Relaxed structures: P63/mmc Zr(0001) on F-43m AlSb(111)B

7 cells of Zr(0001) on 4 of AlSb(111)B, with [1-540] along [10-1]; the film is strained by +1.8% and +1.8% in the plane and −1.1% along its normal. The learned potential PET-MAD placed the film on the substrate, for up to three pairs of terminations. DFT then relaxed up to 6 Å on each side of the interface, with the rest of the substrate held and the rest of the film rigid, and the same atoms of each slab alone.

The interface (Al28Sb28Zr35), relaxed in r2SCAN+rVV10:
91
Lattice="8.7189 0 0 4.3594 7.5508 0 0 0 50.4" pbc="T T F"
Sb 10.894 6.284 7.396
Al 10.907 4.047 9.097
Al 8.963 7.416 9.094
Al 12.833 7.406 9.082
Sb 2.177 1.253 9.617
Al 6.552 3.776 10.022
Sb 6.549 1.225 10.318
Sb 4.342 5.051 10.319
Sb 8.759 5.056 10.318
Al 2.178 1.259 12.582
Al 6.54 1.268 12.954
Al 4.369 5.029 12.955
Al 8.71 5.028 12.955
Sb 4.359 2.517 13.734
Sb 8.719 2.517 13.734
Sb 6.539 6.292 13.734
Sb 10.899 6.292 13.734
Al 4.359 2.517 16.404
Al 8.719 2.517 16.404
Al 6.539 6.292 16.404
Al 10.899 6.292 16.404
Sb 0 0 17.293
Sb 4.359 0 17.293
Sb 2.18 3.775 17.293
Sb 6.539 3.775 17.293
Al 0 0 19.963
Al 4.359 0 19.963
Al 2.18 3.775 19.963
Al 6.539 3.775 19.963
Sb 2.18 1.258 20.853
Sb 6.539 1.258 20.853
Sb 4.359 5.034 20.853
Sb 8.719 5.034 20.853
Al 2.18 1.258 23.522
Al 6.539 1.258 23.522
Al 4.359 5.034 23.522
Al 8.719 5.034 23.522
Sb 4.359 2.517 24.412
Sb 8.719 2.517 24.412
Sb 6.539 6.292 24.412
Sb 10.899 6.292 24.412
Al 4.324 2.497 27.045
Al 8.738 2.514 27.045
Al 6.533 6.32 27.043
Al 10.899 6.294 27.203
Sb 6.526 3.776 27.838
Sb 0.065 0.049 28.023
Sb 4.29 0.029 28.021
Sb 2.177 3.704 28.028
Al 6.535 3.77 30.465
Al 0.723 0.363 30.662
Al 3.677 0.452 30.655
Al 2.171 2.971 30.67
Sb 6.526 0.974 30.889
Sb 4.111 5.186 30.892
Sb 8.964 5.172 30.874
Zr 8.046 2.608 32.772
Zr 4.791 3.084 32.779
Zr 6.82 5.596 32.814
Zr 2.191 1.254 32.934
Zr 10.584 4.497 33.207
Zr 12.631 6.925 33.231
Zr 9.473 7.461 33.202
Zr 6.048 1.995 35.395
Zr 8.35 4.231 35.417
Zr 5.224 5.102 35.439
Zr 9.056 1.124 35.528
Zr 2.971 2.914 35.526
Zr 7.568 7.279 35.528
Zr 10.887 6.303 35.669
Zr 5.29 0.171 38.039
Zr 2.176 1.249 38.039
Zr 7.781 2.328 38.039
Zr 4.667 3.407 38.039
Zr 10.272 4.485 38.039
Zr 7.159 5.564 38.039
Zr 4.045 6.643 38.039
Zr 9.027 0.888 40.629
Zr 5.913 1.967 40.629
Zr 2.799 3.046 40.629
Zr 8.404 4.124 40.629
Zr 5.29 5.203 40.629
Zr 10.895 6.282 40.629
Zr 7.781 7.36 40.629
Zr 5.284 0.172 43.032
Zr 2.17 1.251 43.032
Zr 7.775 2.33 43.032
Zr 4.661 3.408 43.032
Zr 10.267 4.487 43.032
Zr 7.153 5.566 43.032
Zr 4.039 6.644 43.032

The strained slab of P63/mmc Zr(0001) alone (Zr35), relaxed in r2SCAN+rVV10:
35
Lattice="8.7189 0 0 4.3594 7.5508 0 0 0 23.04" pbc="T T F"
Zr 5.25 0.187 6.537
Zr 2.136 1.266 6.537
Zr 7.741 2.345 6.537
Zr 4.627 3.423 6.537
Zr 10.232 4.502 6.537
Zr 7.118 5.581 6.537
Zr 4.004 6.659 6.537
Zr 9.033 0.891 8.922
Zr 5.919 1.969 8.922
Zr 2.805 3.048 8.922
Zr 8.41 4.127 8.922
Zr 5.296 5.205 8.922
Zr 10.901 6.284 8.922
Zr 7.787 7.363 8.922
Zr 5.293 0.181 11.514
Zr 2.179 1.26 11.514
Zr 7.784 2.338 11.514
Zr 4.67 3.417 11.514
Zr 10.275 4.496 11.514
Zr 7.161 5.574 11.514
Zr 4.047 6.653 11.514
Zr 9.029 0.898 14.104
Zr 5.915 1.977 14.104
Zr 2.802 3.056 14.104
Zr 8.407 4.135 14.104
Zr 5.293 5.213 14.104
Zr 10.898 6.292 14.104
Zr 7.784 7.371 14.104
Zr 5.287 0.183 16.507
Zr 2.173 1.261 16.507
Zr 7.778 2.34 16.507
Zr 4.664 3.419 16.507
Zr 10.269 4.497 16.507
Zr 7.155 5.576 16.507
Zr 4.041 6.655 16.507

The interface (Al28Sb28Zr35), relaxed in r2SCAN+rVV10:
91
Lattice="8.7189 0 0 4.3594 7.5508 0 0 0 48" pbc="T T F"
Sb 4.366 0.295 6.941
Sb 2.45 3.615 6.939
Sb 6.287 3.62 6.941
Al 8.725 2.696 6.983
Al 6.704 6.192 6.981
Al 10.739 6.187 6.987
Sb 4.363 7.543 7.074
Al 4.37 0.004 9.627
Al 2.187 3.78 9.625
Al 6.548 3.781 9.626
Al 0.009 0.005 9.782
Sb 2.207 1.273 10.591
Sb 6.532 1.274 10.59
Sb 4.367 5.019 10.59
Sb 8.728 5.04 10.567
Al 2.18 1.258 13.245
Al 6.539 1.258 13.245
Al 4.359 5.034 13.245
Al 8.719 5.034 13.245
Sb 4.359 2.517 14.135
Sb 8.719 2.517 14.135
Sb 6.539 6.292 14.135
Sb 10.899 6.292 14.135
Al 4.359 2.517 16.804
Al 8.719 2.517 16.804
Al 6.539 6.292 16.804
Al 10.899 6.292 16.804
Sb 0 0 17.694
Sb 4.359 0 17.694
Sb 2.18 3.775 17.694
Sb 6.539 3.775 17.694
Al 0 0 20.364
Al 4.359 0 20.364
Al 2.18 3.775 20.364
Al 6.539 3.775 20.364
Sb 2.18 1.258 21.254
Sb 6.539 1.258 21.254
Sb 4.359 5.034 21.254
Sb 8.719 5.034 21.254
Al 2.18 1.258 23.923
Al 6.539 1.258 23.923
Al 4.359 5.034 23.923
Al 8.719 5.034 23.923
Sb 6.529 6.291 24.725
Sb 4.364 2.521 24.815
Sb 10.906 6.289 24.788
Sb 8.706 2.516 24.901
Al 6.928 7.28 27.141
Al 3.912 1.966 27.397
Al 11.228 6.129 27.4
Al 8.556 2.403 27.624
Sb 2.146 3.692 28.47
Sb 4.52 7.435 28.565
Sb 6.245 3.266 28.696
Sb 9.573 7.505 28.971
Al 7.307 5.771 29.153
Zr 3.904 2.278 30.741
Zr 11.803 5.582 30.907
Zr 7.032 1.255 31.049
Zr 9.341 3.463 31.007
Zr 5.702 7.524 31.215
Zr 6.315 4.453 31.383
Zr 8.639 6.613 31.48
Zr 2.019 1.948 33.434
Zr 5.082 1.102 33.541
Zr 4.249 4.112 33.511
Zr 7.656 2.942 33.617
Zr 10.047 5.122 33.621
Zr 12.386 7.275 33.557
Zr 6.822 6.283 33.824
Zr 1.305 0.138 36.139
Zr 6.91 1.217 36.139
Zr 3.796 2.296 36.139
Zr 9.401 3.374 36.139
Zr 6.287 4.453 36.139
Zr 11.892 5.532 36.139
Zr 8.778 6.61 36.139
Zr 5.042 0.856 38.729
Zr 1.928 1.935 38.729
Zr 7.533 3.013 38.729
Zr 4.419 4.092 38.729
Zr 10.024 5.17 38.729
Zr 6.91 6.249 38.729
Zr 12.515 7.328 38.729
Zr 1.299 0.14 41.132
Zr 6.904 1.219 41.132
Zr 3.79 2.297 41.132
Zr 9.395 3.376 41.132
Zr 6.281 4.455 41.132
Zr 11.886 5.533 41.132
Zr 8.773 6.612 41.132
